Relaxed point defects in UCo2Ni3 (R3m)

Each is one defect in a periodic cell, named by the atoms that it adds and removes. Nearby atoms may have rearranged, and its site needn't be the most stable one. Unless it was free, the lattice is the bulk crystal's, which may come from another functional.

Cu in place of one U atom (Co16CuNi24U7, net moment 20.8 μB), relaxed in r2SCAN:
48
Lattice="-9.5086 0 0 4.7543 8.2347 0 -4.7543 -2.7449 -7.899" pbc="T T T"
Cu 0.003 5.491 -7.778
Ni -10.682 -0.677 -6.46
Ni -8.327 -0.677 -6.457
Ni -9.504 1.361 -6.457
Ni -5.91 -0.703 -6.439
Ni -3.592 -0.707 -6.443
Ni -4.748 1.356 -6.421
Ni -5.954 3.444 -6.422
Ni -3.543 3.444 -6.418
Ni -8.318 3.468 -6.439
Ni -1.179 3.47 -6.438
Ni -7.162 5.477 -6.443
Ni -2.339 5.478 -6.438
Co 0.005 5.492 -5.009
Co -7.115 1.382 -4.89
Co -2.383 1.382 -4.888
Co -4.748 5.48 -4.888
Co -9.506 0.001 -4.501
Co -4.747 -0.009 -4.467
Co -7.136 4.128 -4.467
Co -2.358 4.128 -4.464
U -11.895 -1.378 -3.989
U -7.112 -1.377 -3.985
U -4.749 2.748 -3.964
U -9.503 2.764 -3.985
Ni -5.955 0.69 -2.45
Ni -7.134 2.733 -2.45
Ni -1.17 4.814 -2.463
Ni 1.181 4.815 -2.468
Ni 0.006 6.85 -2.468
Ni -8.331 0.68 -2.439
Ni -3.543 0.69 -2.45
Ni -1.168 0.679 -2.436
Ni -2.362 2.733 -2.449
Ni -5.928 4.821 -2.45
Ni -3.569 4.823 -2.449
Ni -4.75 6.884 -2.436
Co -4.75 2.747 -0.961
Co 0.004 2.502 -0.877
Co -2.586 6.987 -0.877
Co 2.597 6.989 -0.875
Co -7.212 1.326 -0.516
Co -2.287 1.325 -0.513
Co 0.01 5.495 -0.509
Co -4.75 5.592 -0.513
U -2.348 4.134 -0.029
U 2.358 4.135 -0.03
U 0.006 8.209 -0.03

Cu in place of one Co atom (Co15CuNi24U8, net moment 13.9 μB), relaxed in r2SCAN:
48
Lattice="-9.5086 0 0 4.7543 8.2347 0 -4.7543 -2.7449 -7.899" pbc="T T T"
Ni -10.684 -0.678 -6.417
Ni -8.334 -0.678 -6.417
Ni -5.931 -0.677 -6.401
Ni -3.577 -0.677 -6.401
Ni -9.509 1.357 -6.417
Ni -4.754 1.358 -6.437
Ni -8.306 3.437 -6.401
Ni -5.955 3.438 -6.437
Ni -3.553 3.438 -6.437
Ni -1.202 3.437 -6.401
Ni -7.129 5.475 -6.401
Ni -2.379 5.475 -6.401
Cu 0 5.49 -4.959
Co -7.142 1.366 -4.889
Co -2.366 1.366 -4.889
Co -4.754 5.502 -4.889
Co -9.509 0 -4.473
Co -4.754 0.043 -4.465
Co -7.094 4.096 -4.465
Co -2.415 4.096 -4.465
U -11.867 -1.362 -3.963
U -7.15 -1.362 -3.963
U -9.509 2.723 -3.963
U -4.754 2.745 -3.98
Ni -8.306 0.694 -2.467
Ni -5.957 0.692 -2.455
Ni -3.552 0.692 -2.455
Ni -1.203 0.694 -2.467
Ni -7.134 2.73 -2.455
Ni -2.375 2.73 -2.455
Ni -5.931 4.813 -2.455
Ni -3.577 4.813 -2.455
Ni -1.176 4.811 -2.488
Ni 1.176 4.811 -2.488
Ni -4.754 6.846 -2.467
Ni 0 6.847 -2.488
Co -4.754 2.745 -0.936
Co 0 2.736 -0.948
Co -2.385 6.867 -0.948
Co 2.385 6.867 -0.948
Co -7.141 1.367 -0.512
Co -2.368 1.367 -0.512
Co -4.754 5.501 -0.512
Co 0 5.49 -0.54
U -9.509 0 -0.033
U -4.754 -0.002 -0.022
U -7.133 4.118 -0.022
U -2.375 4.118 -0.022

Cu in place of one Ni atom (Co16CuNi23U8, net moment 15.2 μB), relaxed in r2SCAN:
48
Lattice="-9.5086 0 0 4.7543 8.2347 0 -4.7543 -2.7449 -7.899" pbc="T T T"
Ni -10.683 -0.677 -6.414
Ni -8.337 -0.68 -6.416
Ni -5.946 -0.674 -6.413
Cu -3.583 -0.676 -6.416
Ni -9.509 1.358 -6.416
Ni -4.767 1.369 -6.413
Ni -8.308 3.438 -6.416
Ni -5.957 3.443 -6.416
Ni -3.553 3.439 -6.414
Ni -1.202 3.439 -6.418
Ni -7.132 5.473 -6.414
Ni -2.377 5.475 -6.414
Co -7.136 1.375 -4.888
Co -2.374 1.376 -4.888
Co -4.747 5.486 -4.896
Co -0.002 5.485 -4.888
Co -9.509 0.001 -4.469
Co -4.786 0.018 -4.465
Co -7.133 4.118 -4.469
Co -2.374 4.115 -4.473
U -7.13 -1.376 -3.968
U -9.506 2.744 -3.972
U -4.75 2.745 -3.968
U -7.114 6.852 -3.936
Ni -8.307 0.694 -2.462
Ni -5.957 0.694 -2.461
Ni -3.551 0.693 -2.474
Ni -1.201 0.689 -2.467
Ni -7.132 2.73 -2.462
Ni -2.371 2.726 -2.468
Ni -5.921 4.806 -2.472
Ni -3.572 4.807 -2.466
Ni -1.169 4.808 -2.468
Ni 1.18 4.813 -2.467
Ni -4.745 6.842 -2.472
Ni 0.002 6.846 -2.474
Co -0.003 2.747 -0.954
Co -4.755 2.743 -0.943
Co -2.376 6.864 -0.943
Co 2.363 6.87 -0.942
Co -7.123 1.368 -0.521
Co -2.378 1.37 -0.523
Co -4.748 5.486 -0.524
Co 0.001 5.492 -0.523
U -4.757 0.002 -0.021
U -7.116 4.148 -0.044
U -2.374 4.116 -0.024
U -4.773 8.206 -0.044
